Relaxed structures from a DFT study of these cases:
- the reaction OH* + Hacac → acac* + H2O (Hacac = acetylacetone (enol)) on a disordered RuO2 layer on Ru(0001), with 3.8 OH per nm² (a model of ruthenium's native oxide)
- the reaction Hacac → C5H7O2* + H* (by C-H scission; Hacac = acetylacetone (enol)) on a disordered RuO2 layer on Ru(0001), with 3.8 OH per nm² (a model of ruthenium's native oxide)
- the reaction Hacac → acac* + H* (by O-H scission; Hacac = acetylacetone (enol)) on a disordered RuO2 layer on Ru(0001), with 3.8 OH per nm² (a model of ruthenium's native oxide)
- acetylacetone (enol) adsorbed on a disordered RuO2 layer on Ru(0001), with 3.8 OH per nm² (a model of ruthenium's native oxide)

They can include metastable forms and reference structures, such as a clean host or a free molecule. Learned potentials proposed many of the starting structures, and made any amorphous part.

A slab (C5H14O37Ru91, net moment 4.1 μB), relaxed in r2SCAN+rVV10 with the first 25 atoms held:
147
Lattice="13.485 0 0 -6.7425 11.6784 0 0 0 30" pbc="T T F"
Ru 1.348 0.779 6
Ru 4.045 0.779 6
Ru 6.742 0.779 6
Ru 9.44 0.779 6
Ru 12.136 0.779 6
Ru 0 3.114 6
Ru 2.697 3.114 6
Ru 5.394 3.114 6
Ru 8.091 3.114 6
Ru 10.788 3.114 6
Ru -1.348 5.45 6
Ru 1.348 5.45 6
Ru 4.045 5.45 6
Ru 6.742 5.45 6
Ru 9.44 5.45 6
Ru -2.697 7.786 6
Ru 0 7.786 6
Ru 2.697 7.786 6
Ru 5.394 7.786 6
Ru 8.091 7.786 6
Ru -4.045 10.121 6
Ru -1.348 10.121 6
Ru 1.348 10.121 6
Ru 4.045 10.121 6
Ru 6.742 10.121 6
Ru 5.386 1.562 8.026
Ru 1.339 3.898 8.027
Ru 4.034 3.902 8.04
Ru 9.432 3.882 8.01
Ru -2.681 6.227 8.022
Ru -0.017 6.24 8.033
Ru -4.044 8.542 8.048
Ru -1.349 8.565 8.047
Ru 1.356 8.569 8.047
Ru 6.745 8.559 8.024
Ru -5.38 10.916 8.044
Ru -2.707 10.89 8.034
Ru 0.009 1.539 8.071
Ru 8.101 1.548 8.059
Ru 10.78 1.545 8.069
Ru 2.666 1.564 8.068
Ru -1.359 3.898 8.056
Ru 6.744 3.885 8.059
Ru 2.73 6.238 8.055
Ru 5.411 6.211 8.08
Ru 8.072 6.245 8.056
Ru 4.074 8.586 8.064
Ru 0.005 10.888 8.063
Ru 2.707 10.887 8.107
Ru 5.397 10.914 8.059
Ru 9.442 5.425 10.03
Ru 1.347 5.528 10.029
Ru 6.687 0.751 10.102
Ru 4.036 0.872 10.099
Ru 5.399 3.088 10.101
Ru 8.085 3.059 10.104
Ru 10.738 3.094 10.054
Ru -0.033 3.193 10.074
Ru 2.604 3.163 10.137
Ru 6.775 5.363 10.148
Ru -2.689 7.737 10.093
Ru -0.013 7.794 10.112
Ru 2.784 7.791 10.109
Ru -3.994 10.065 10.103
Ru -1.309 10.125 10.141
Ru 6.818 10.238 10.062
Ru 1.305 0.83 10.247
Ru 12.166 0.823 10.17
Ru 9.433 0.856 10.196
Ru -1.304 5.444 10.168
Ru 4.104 5.46 10.165
Ru 5.443 7.701 10.15
Ru 8.174 7.79 10.158
Ru 1.236 10.016 10.187
Ru 4.206 10.072 10.219
O 2.611 10.788 11.377
O -0.584 4.297 11.777
O -2.724 9.864 11.82
O 8.908 2.169 11.936
O 9.543 5.122 11.939
O 6.592 0.553 12.016
O 4.012 1.326 11.966
O 1.209 6.125 11.992
O 2.25 3.498 12.1
O 5.752 7.38 12.07
O 3.011 7.973 12.077
O 11.96 1.188 12.19
O 8.438 7.658 12.182
O 5.075 10.03 12.167
O 1.342 1.062 12.274
Ru 4.122 3.286 12.327
O 6.906 4.77 12.27
Ru 6.864 8.916 12.289
Ru -3.879 11.507 12.325
Ru 6.872 2.451 12.439
O 4.17 5.302 12.391
Ru 6.599 11.456 12.359
Ru -3.003 8.028 12.648
Ru -2.124 5.517 12.721
Ru -0.248 7.539 12.678
Ru -0.816 10.406 12.739
Ru 1.746 9.416 12.789
O -5.338 10.327 12.904
H 4.513 9.842 12.992
Ru 0.876 4.586 13.149
Ru 8.279 5.801 13.271
Ru 2.685 6.457 13.256
O 11.003 3.717 13.364
O 5.347 2.72 13.525
Ru 5.817 5.928 13.5
O -1.437 8.702 13.6
Ru 12.091 2.144 13.823
Ru 9.336 2.746 13.768
O -0.518 5.867 13.795
O -3.381 6.523 13.841
O 0.689 10.597 13.826
O -2.413 11.271 13.842
O 1.31 7.843 13.86
O 0.145 3.065 14.047
H 4.6 0.492 14.086
H 7.736 0.722 14.068
O 3.416 9.807 14.093
O 7.669 1.693 14.204
O 6.024 9.111 14.215
O 8.418 4.217 14.345
O 12.966 0.377 14.363
O 7.212 6.824 14.46
O 4.295 6.869 14.476
O 2.276 4.924 14.607
H 5.57 11.525 14.846
O 10.563 1.885 14.882
H 6.348 4.068 15.008
O 5.634 4.724 14.976
H 4.216 6.354 15.294
H 1.826 5.258 15.395
C 6.011 9.403 15.436
C 3.541 9.852 15.38
H -5.478 10.024 15.716
H 1.538 9.36 15.902
C 4.774 9.751 16.036
H 1.912 11.068 16.007
H 7.678 8.368 16.206
C 7.279 9.385 16.222
C 2.312 10.07 16.201
H 4.766 9.909 17.106
H 7.14 9.721 17.247
H 2.523 9.969 17.263

A slab (C5H14O37Ru91, net moment 4 μB), relaxed in r2SCAN+rVV10 with the first 25 atoms held:
147
Lattice="13.485 0 0 -6.7425 11.6784 0 0 0 30" pbc="T T F"
Ru 1.348 0.779 6
Ru 4.045 0.779 6
Ru 6.742 0.779 6
Ru 9.44 0.779 6
Ru 12.136 0.779 6
Ru 0 3.114 6
Ru 2.697 3.114 6
Ru 5.394 3.114 6
Ru 8.091 3.114 6
Ru 10.788 3.114 6
Ru -1.348 5.45 6
Ru 1.348 5.45 6
Ru 4.045 5.45 6
Ru 6.742 5.45 6
Ru 9.44 5.45 6
Ru -2.697 7.786 6
Ru 0 7.786 6
Ru 2.697 7.786 6
Ru 5.394 7.786 6
Ru 8.091 7.786 6
Ru -4.045 10.121 6
Ru -1.348 10.121 6
Ru 1.348 10.121 6
Ru 4.045 10.121 6
Ru 6.742 10.121 6
Ru 5.386 1.561 8.028
Ru 1.335 3.904 8.023
Ru 4.041 3.9 8.037
Ru 9.428 3.88 8.03
Ru -2.677 6.221 8.032
Ru -0.024 6.243 8.045
Ru 2.724 6.233 8.048
Ru 8.082 6.236 8.05
Ru -4.042 8.544 8.035
Ru -1.344 8.568 8.046
Ru 1.352 8.568 8.032
Ru 6.744 8.554 8.015
Ru -5.374 10.918 8.033
Ru -2.704 10.889 8.036
Ru 0.01 1.537 8.075
Ru 10.781 1.543 8.08
Ru 2.667 1.558 8.065
Ru 8.098 1.554 8.077
Ru -1.359 3.904 8.057
Ru 6.744 3.878 8.054
Ru 5.405 6.216 8.069
Ru 4.074 8.594 8.068
Ru -0.003 10.893 8.06
Ru 2.713 10.892 8.108
Ru 5.388 10.914 8.056
Ru 9.437 5.414 10.05
Ru 1.345 5.525 10.036
Ru 6.82 10.243 10.04
Ru 6.677 0.753 10.107
Ru 4.034 0.871 10.106
Ru 5.383 3.084 10.103
Ru 8.108 3.053 10.148
Ru 10.745 3.092 10.065
Ru -0.029 3.185 10.07
Ru 2.607 3.161 10.104
Ru 6.771 5.376 10.124
Ru -2.69 7.737 10.08
Ru 5.429 7.708 10.146
Ru -0.013 7.799 10.118
Ru 2.769 7.795 10.084
Ru 8.168 7.783 10.12
Ru 1.246 10.027 10.148
Ru -3.991 10.062 10.097
Ru 1.315 0.824 10.244
Ru 12.171 0.84 10.187
Ru 9.424 0.851 10.219
Ru -1.306 5.451 10.239
Ru 4.093 5.459 10.15
Ru -1.309 10.12 10.157
Ru 4.245 10.071 10.281
O 2.586 10.772 11.395
O -0.685 4.201 11.783
O -2.729 9.835 11.827
O 6.525 0.566 12.037
O 3.999 1.328 11.983
O 8.754 2.305 12.003
O 9.49 5.064 11.973
O 1.208 6.022 12.015
O 2.951 7.991 12.047
O 12.066 1.214 12.142
O 2.25 3.475 12.078
O 5.642 7.462 12.07
O 8.469 7.683 12.125
O 6.819 4.949 12.184
Ru 6.841 8.961 12.23
O 5.109 10.025 12.21
O 1.353 1.048 12.269
Ru 4.118 3.283 12.328
Ru 6.563 11.418 12.33
Ru -3.889 11.503 12.335
O 4.136 5.313 12.363
Ru 6.795 2.408 12.525
Ru -2.969 7.97 12.619
Ru -0.269 7.393 12.658
Ru 1.644 9.38 12.671
Ru -2.196 5.375 12.799
Ru -0.845 10.427 12.786
O -5.382 10.279 12.89
Ru 0.826 4.43 13.129
Ru 8.206 5.911 13.2
Ru 2.696 6.495 13.234
Ru 5.753 6.077 13.417
O 10.929 3.587 13.647
O -1.408 8.652 13.551
O 5.257 2.735 13.667
O -0.536 5.743 13.804
O -3.426 6.508 13.831
O 1.279 7.823 13.813
O 0.716 10.555 13.806
O 0.14 2.949 13.937
O -2.469 11.247 13.877
Ru 9.206 2.73 13.983
H 4.535 0.467 14.137
O 10.342 1.213 14.117
Ru 12.069 1.959 14.051
H 7.713 0.682 14.183
O 7.553 1.645 14.302
O 8.212 4.318 14.255
O 12.898 0.139 14.369
O 7.173 7.004 14.37
O 4.276 7.058 14.423
O 2.293 4.894 14.518
H 5.452 3.902 14.748
H 5.467 11.235 14.721
H 6.774 4.586 15.127
O 5.801 4.773 15.078
H 1.855 5.192 15.326
H 4.209 6.72 15.325
O 11.948 2.306 16.06
H 10.437 2.385 16.142
O 9.543 2.888 16.101
H 0.835 3.409 16.111
C -1.251 3.53 16.55
C 9.842 4.137 16.66
C -2.241 4.419 16.814
C 0.178 3.76 16.907
H 7.808 4.601 16.99
H 0.364 4.812 17.128
C 8.835 4.924 17.061
H -1.986 5.374 17.254
H 9.05 5.894 17.483
H 0.424 3.173 17.797

A slab (C5H14O37Ru91, net moment 4.6 μB), relaxed in r2SCAN+rVV10 with the first 25 atoms held:
147
Lattice="13.485 0 0 -6.7425 11.6784 0 0 0 30" pbc="T T F"
Ru 1.348 0.779 6
Ru 4.045 0.779 6
Ru 6.742 0.779 6
Ru 9.44 0.779 6
Ru 12.136 0.779 6
Ru 0 3.114 6
Ru 2.697 3.114 6
Ru 5.394 3.114 6
Ru 8.091 3.114 6
Ru 10.788 3.114 6
Ru -1.348 5.45 6
Ru 1.348 5.45 6
Ru 4.045 5.45 6
Ru 6.742 5.45 6
Ru 9.44 5.45 6
Ru -2.697 7.786 6
Ru 0 7.786 6
Ru 2.697 7.786 6
Ru 5.394 7.786 6
Ru 8.091 7.786 6
Ru -4.045 10.121 6
Ru -1.348 10.121 6
Ru 1.348 10.121 6
Ru 4.045 10.121 6
Ru 6.742 10.121 6
Ru 5.388 1.561 8.029
Ru 1.338 3.9 8.028
Ru 4.042 3.897 8.041
Ru 9.43 3.88 8.021
Ru -2.682 6.223 8.028
Ru -0.023 6.243 8.036
Ru 2.726 6.234 8.049
Ru -4.044 8.547 8.039
Ru -1.347 8.571 8.047
Ru 1.354 8.566 8.034
Ru 6.742 8.556 8.015
Ru -5.372 10.917 8.036
Ru -2.702 10.888 8.038
Ru 0.008 1.543 8.064
Ru 10.777 1.54 8.073
Ru 2.669 1.565 8.072
Ru 8.1 1.554 8.078
Ru -1.36 3.897 8.057
Ru 6.748 3.876 8.065
Ru 5.405 6.212 8.068
Ru 8.079 6.236 8.051
Ru 4.071 8.591 8.069
Ru -0.001 10.892 8.059
Ru 2.712 10.888 8.106
Ru 5.39 10.911 8.066
Ru 9.434 5.412 10.047
Ru 1.339 5.523 10.029
Ru 6.683 0.751 10.111
Ru 4.04 0.868 10.103
Ru 5.386 3.086 10.111
Ru 8.103 3.061 10.148
Ru 10.74 3.09 10.056
Ru -0.033 3.183 10.075
Ru 2.606 3.167 10.132
Ru 6.769 5.375 10.128
Ru -2.695 7.738 10.085
Ru 5.423 7.698 10.143
Ru -0.019 7.797 10.111
Ru 2.768 7.79 10.097
Ru 8.157 7.784 10.122
Ru 1.249 10.024 10.143
Ru -3.991 10.06 10.104
Ru 6.828 10.239 10.054
Ru 1.31 0.832 10.207
Ru 12.176 0.822 10.16
Ru 9.427 0.858 10.226
Ru -1.308 5.443 10.186
Ru 4.093 5.454 10.151
Ru -1.302 10.125 10.155
Ru 4.242 10.055 10.282
O 2.591 10.762 11.392
O -0.668 4.251 11.794
O -2.732 9.873 11.828
O 6.564 0.52 12.037
O 4.006 1.309 11.982
O 8.898 2.199 11.996
O 9.482 5.067 11.974
O 1.157 6.048 11.996
O 11.953 1.157 12.126
O 2.237 3.456 12.103
O 5.662 7.437 12.063
O 8.425 7.667 12.146
O 2.949 7.946 12.081
O 1.305 1.03 12.234
O 6.834 4.941 12.192
Ru 6.817 8.967 12.245
O 5.072 9.988 12.232
Ru 4.107 3.258 12.338
Ru -3.917 11.51 12.34
O 4.111 5.293 12.375
Ru 6.508 11.402 12.352
Ru 6.916 2.344 12.499
Ru -3.019 8.024 12.619
Ru -2.184 5.486 12.716
Ru -0.297 7.465 12.662
Ru 1.659 9.368 12.672
Ru -0.833 10.412 12.799
O -5.412 10.289 12.911
Ru 0.824 4.503 13.163
Ru 8.195 5.919 13.202
Ru 2.611 6.43 13.245
Ru 5.712 6.058 13.408
O 5.378 2.716 13.59
O -1.455 8.674 13.592
O 11.021 3.804 13.676
O -0.556 5.826 13.792
O -3.442 6.535 13.82
O 1.251 7.825 13.83
O 0.739 10.543 13.815
Ru 11.926 2.099 13.859
O -2.469 11.269 13.878
Ru 9.501 2.569 13.951
O 0.104 2.972 14.023
H 4.55 0.496 14.092
H 7.823 0.646 14.16
O 10.392 0.968 14.233
O 12.988 0.364 14.349
O 7.733 1.619 14.272
O 8.189 4.202 14.328
O 4.203 7.014 14.423
O 7.117 6.965 14.398
H 4.301 7.975 14.375
O 2.29 4.863 14.611
H 0.37 0.672 14.651
H 5.463 3.817 14.652
O 5.425 4.736 15.055
H 4.494 4.882 15.29
H 1.837 5.188 15.4
C 8.142 4.381 15.75
O 10.093 3.105 15.952
H 7.702 5.348 15.986
H -0.646 6.813 16.131
H 7.532 3.579 16.181
C 9.55 4.237 16.232
H -1.804 3.481 16.448
O -1.159 4.19 16.711
C 10.254 5.307 16.788
C -1.849 5.29 16.891
H 9.734 6.241 16.939
C -1.035 6.503 17.11
H -1.627 7.318 17.516
H -0.185 6.285 17.756

A slab (C5H12O36Ru91, net moment 4.8 μB), relaxed in r2SCAN+rVV10 with the first 25 atoms held:
144
Lattice="13.485 0 0 -6.7425 11.6784 0 0 0 30" pbc="T T F"
Ru 1.348 0.779 6
Ru 4.045 0.779 6
Ru 6.742 0.779 6
Ru 9.439 0.779 6
Ru 12.136 0.779 6
Ru 0 3.114 6
Ru 2.697 3.114 6
Ru 5.394 3.114 6
Ru 8.091 3.114 6
Ru 10.788 3.114 6
Ru -1.349 5.45 6
Ru 1.348 5.45 6
Ru 4.045 5.45 6
Ru 6.742 5.45 6
Ru 9.439 5.45 6
Ru -2.697 7.786 6
Ru 0 7.786 6
Ru 2.697 7.786 6
Ru 5.394 7.786 6
Ru 8.091 7.786 6
Ru -4.046 10.121 6
Ru -1.349 10.121 6
Ru 1.348 10.121 6
Ru 4.045 10.121 6
Ru 6.742 10.121 6
Ru 5.384 1.563 8.033
Ru 1.344 3.896 8.028
Ru 4.041 3.89 8.05
Ru 9.438 3.885 8
Ru -2.681 6.227 8.024
Ru -0.021 6.242 8.036
Ru -4.045 8.546 8.046
Ru 1.352 8.563 8.034
Ru 6.742 8.558 8.021
Ru -5.374 10.914 8.039
Ru -2.704 10.896 8.04
Ru -0.003 10.887 8.046
Ru 0.005 1.539 8.069
Ru 8.101 1.55 8.053
Ru 10.787 1.545 8.067
Ru 2.672 1.579 8.082
Ru -1.36 3.894 8.058
Ru 6.739 3.887 8.062
Ru 2.729 6.229 8.056
Ru 5.406 6.213 8.072
Ru 8.077 6.242 8.051
Ru -1.352 8.57 8.05
Ru 4.074 8.587 8.067
Ru 2.712 10.886 8.096
Ru 5.393 10.916 8.073
Ru 9.435 5.414 10.035
Ru 1.331 5.526 10.032
Ru 6.688 0.747 10.096
Ru 4.031 0.877 10.111
Ru 5.437 3.066 10.13
Ru 8.074 3.068 10.089
Ru 10.732 3.086 10.055
Ru -0.034 3.191 10.072
Ru 6.768 5.375 10.13
Ru -2.699 7.736 10.094
Ru -0.025 7.798 10.108
Ru 2.769 7.792 10.095
Ru 8.155 7.781 10.138
Ru 1.25 10.026 10.132
Ru -3.987 10.068 10.11
Ru -1.301 10.125 10.144
Ru 6.82 10.252 10.067
Ru 1.322 0.824 10.208
Ru 9.451 0.848 10.189
Ru 12.17 0.811 10.188
Ru 2.603 3.173 10.188
Ru -1.311 5.439 10.167
Ru 4.106 5.438 10.171
Ru 5.417 7.688 10.161
Ru 4.25 10.054 10.279
O 2.602 10.765 11.377
O -0.63 4.269 11.777
O -2.766 9.871 11.835
O 9.057 2.15 11.948
O 6.613 0.451 11.998
O 3.967 1.305 11.987
O 9.475 5.094 11.952
O 1.121 6.121 11.994
O 2.112 3.498 12.077
O 5.66 7.407 12.088
O 2.957 7.971 12.066
O 1.282 1.012 12.244
O 11.898 1.141 12.215
O 6.843 4.899 12.191
O 8.387 7.645 12.166
Ru 6.79 8.949 12.248
O 5.052 9.977 12.228
Ru 6.972 2.321 12.339
Ru 3.99 3.263 12.416
O 4.063 5.305 12.387
Ru 6.502 11.378 12.385
Ru -3.934 11.508 12.363
Ru -3.064 8.034 12.647
Ru -2.194 5.516 12.717
Ru -0.34 7.527 12.684
Ru 1.666 9.384 12.654
Ru -0.838 10.378 12.795
O -5.427 10.262 12.92
Ru 0.79 4.592 13.169
O 5.52 2.746 13.299
Ru 8.195 5.846 13.255
Ru 2.59 6.48 13.251
O 10.999 3.737 13.419
Ru 5.703 6.002 13.43
O -1.51 8.689 13.633
Ru 12.053 2.113 13.847
Ru 9.342 2.759 13.788
O -0.596 5.875 13.811
O -3.456 6.518 13.828
O 1.248 7.863 13.822
O 0.735 10.535 13.812
O -2.447 11.271 13.862
H 4.563 0.501 14.079
H 7.831 0.671 14.111
O 0.093 3.046 14.073
O 7.713 1.642 14.186
O 3.158 2.641 14.283
O 8.355 4.215 14.27
O 12.895 0.307 14.399
O 4.218 7.049 14.389
O 7.079 6.867 14.452
O 2.074 5.109 14.712
O 5.232 4.62 14.783
H 5.474 11.443 14.823
O 10.548 1.904 14.94
H 4.12 6.68 15.277
H 1.517 5.572 15.355
C 3.479 2.43 15.496
H 2.778 0.435 15.792
H 1.536 1.669 15.901
C 5.419 3.996 15.873
C 2.567 1.439 16.174
C 4.543 2.969 16.242
H 6.898 5.39 16.54
H 7.392 3.698 16.568
C 6.56 4.379 16.762
H 4.681 2.556 17.232
H 2.687 1.438 17.256
H 6.285 4.287 17.812

A slab (C5H12O36Ru91, net moment 4.8 μB), relaxed in r2SCAN+rVV10 with the first 25 atoms held:
144
Lattice="13.485 0 0 -6.7425 11.6784 0 0 0 30" pbc="T T F"
Ru 1.348 0.779 6
Ru 4.045 0.779 6
Ru 6.742 0.779 6
Ru 9.44 0.779 6
Ru 12.136 0.779 6
Ru 0 3.114 6
Ru 2.697 3.114 6
Ru 5.394 3.114 6
Ru 8.091 3.114 6
Ru 10.788 3.114 6
Ru -1.348 5.45 6
Ru 1.348 5.45 6
Ru 4.045 5.45 6
Ru 6.742 5.45 6
Ru 9.44 5.45 6
Ru -2.697 7.786 6
Ru 0 7.786 6
Ru 2.697 7.786 6
Ru 5.394 7.786 6
Ru 8.091 7.786 6
Ru -4.045 10.121 6
Ru -1.348 10.121 6
Ru 1.348 10.121 6
Ru 4.045 10.121 6
Ru 6.742 10.121 6
Ru 5.384 1.564 8.033
Ru 1.344 3.897 8.028
Ru 4.04 3.89 8.05
Ru 9.438 3.885 8
Ru -2.681 6.227 8.024
Ru -0.021 6.242 8.036
Ru -4.045 8.546 8.046
Ru 1.352 8.563 8.034
Ru 6.742 8.559 8.021
Ru -5.375 10.914 8.038
Ru -2.704 10.896 8.04
Ru -0.003 10.887 8.047
Ru 0.005 1.54 8.069
Ru 8.102 1.55 8.053
Ru 10.787 1.545 8.067
Ru 2.671 1.579 8.082
Ru -1.36 3.894 8.058
Ru 6.739 3.888 8.062
Ru 2.729 6.229 8.056
Ru 5.406 6.213 8.072
Ru 8.076 6.242 8.051
Ru -1.352 8.57 8.05
Ru 4.074 8.587 8.067
Ru 2.711 10.886 8.096
Ru 5.393 10.916 8.073
Ru 9.435 5.414 10.035
Ru 1.331 5.527 10.032
Ru 6.688 0.747 10.095
Ru 4.032 0.877 10.111
Ru 5.436 3.067 10.129
Ru 8.074 3.068 10.089
Ru 10.731 3.086 10.055
Ru -0.034 3.19 10.072
Ru 6.769 5.374 10.131
Ru -2.699 7.737 10.094
Ru -0.024 7.798 10.108
Ru 2.769 7.792 10.095
Ru 8.155 7.781 10.138
Ru 1.25 10.026 10.132
Ru -3.989 10.068 10.11
Ru -1.301 10.125 10.146
Ru 6.82 10.252 10.067
Ru 1.321 0.824 10.208
Ru 9.45 0.849 10.189
Ru 12.169 0.811 10.187
Ru 2.604 3.173 10.188
Ru -1.311 5.439 10.167
Ru 4.106 5.438 10.171
Ru 5.417 7.688 10.16
Ru 4.25 10.053 10.278
O 2.603 10.766 11.377
O -0.63 4.269 11.777
O -2.764 9.871 11.833
O 9.056 2.154 11.946
O 6.615 0.457 11.998
O 3.964 1.304 11.987
O 9.476 5.095 11.953
O 1.122 6.12 11.994
O 2.111 3.498 12.077
O 5.663 7.405 12.086
O 2.959 7.971 12.065
O 1.28 1.011 12.244
O 11.897 1.14 12.215
O 6.844 4.894 12.193
O 8.389 7.645 12.165
Ru 6.791 8.949 12.249
O 5.052 9.975 12.228
Ru 6.97 2.329 12.34
Ru 3.989 3.261 12.417
O 4.063 5.304 12.387
Ru 6.501 11.377 12.386
Ru -3.936 11.507 12.363
Ru -3.062 8.035 12.647
Ru -2.194 5.517 12.718
Ru -0.338 7.526 12.683
Ru 1.667 9.384 12.653
Ru -0.836 10.382 12.793
O -5.428 10.262 12.921
Ru 0.79 4.592 13.17
O 5.517 2.744 13.303
Ru 8.196 5.847 13.255
Ru 2.591 6.48 13.25
O 10.999 3.738 13.421
Ru 5.704 6.001 13.43
O -1.507 8.692 13.63
Ru 12.051 2.113 13.848
Ru 9.34 2.761 13.789
O -0.595 5.875 13.811
O -3.454 6.52 13.828
O 1.25 7.863 13.821
O 0.737 10.535 13.81
O -2.445 11.273 13.861
H 4.563 0.503 14.075
H 7.829 0.675 14.108
O 0.093 3.045 14.07
O 7.712 1.646 14.186
O 3.157 2.641 14.285
O 8.357 4.218 14.274
O 12.894 0.307 14.4
O 4.22 7.05 14.388
O 7.079 6.87 14.45
O 2.074 5.109 14.712
O 5.233 4.619 14.782
H 5.475 11.443 14.825
O 10.545 1.901 14.937
H 4.122 6.683 15.277
H 1.517 5.573 15.356
C 3.475 2.434 15.499
H 2.812 0.431 15.826
H 1.538 1.637 15.872
C 5.412 4.003 15.878
C 2.567 1.439 16.176
C 4.535 2.977 16.247
H 7.39 3.726 16.566
H 6.873 5.41 16.557
C 6.548 4.392 16.77
H 4.668 2.568 17.24
H 2.658 1.466 17.261
H 6.277 4.286 17.82
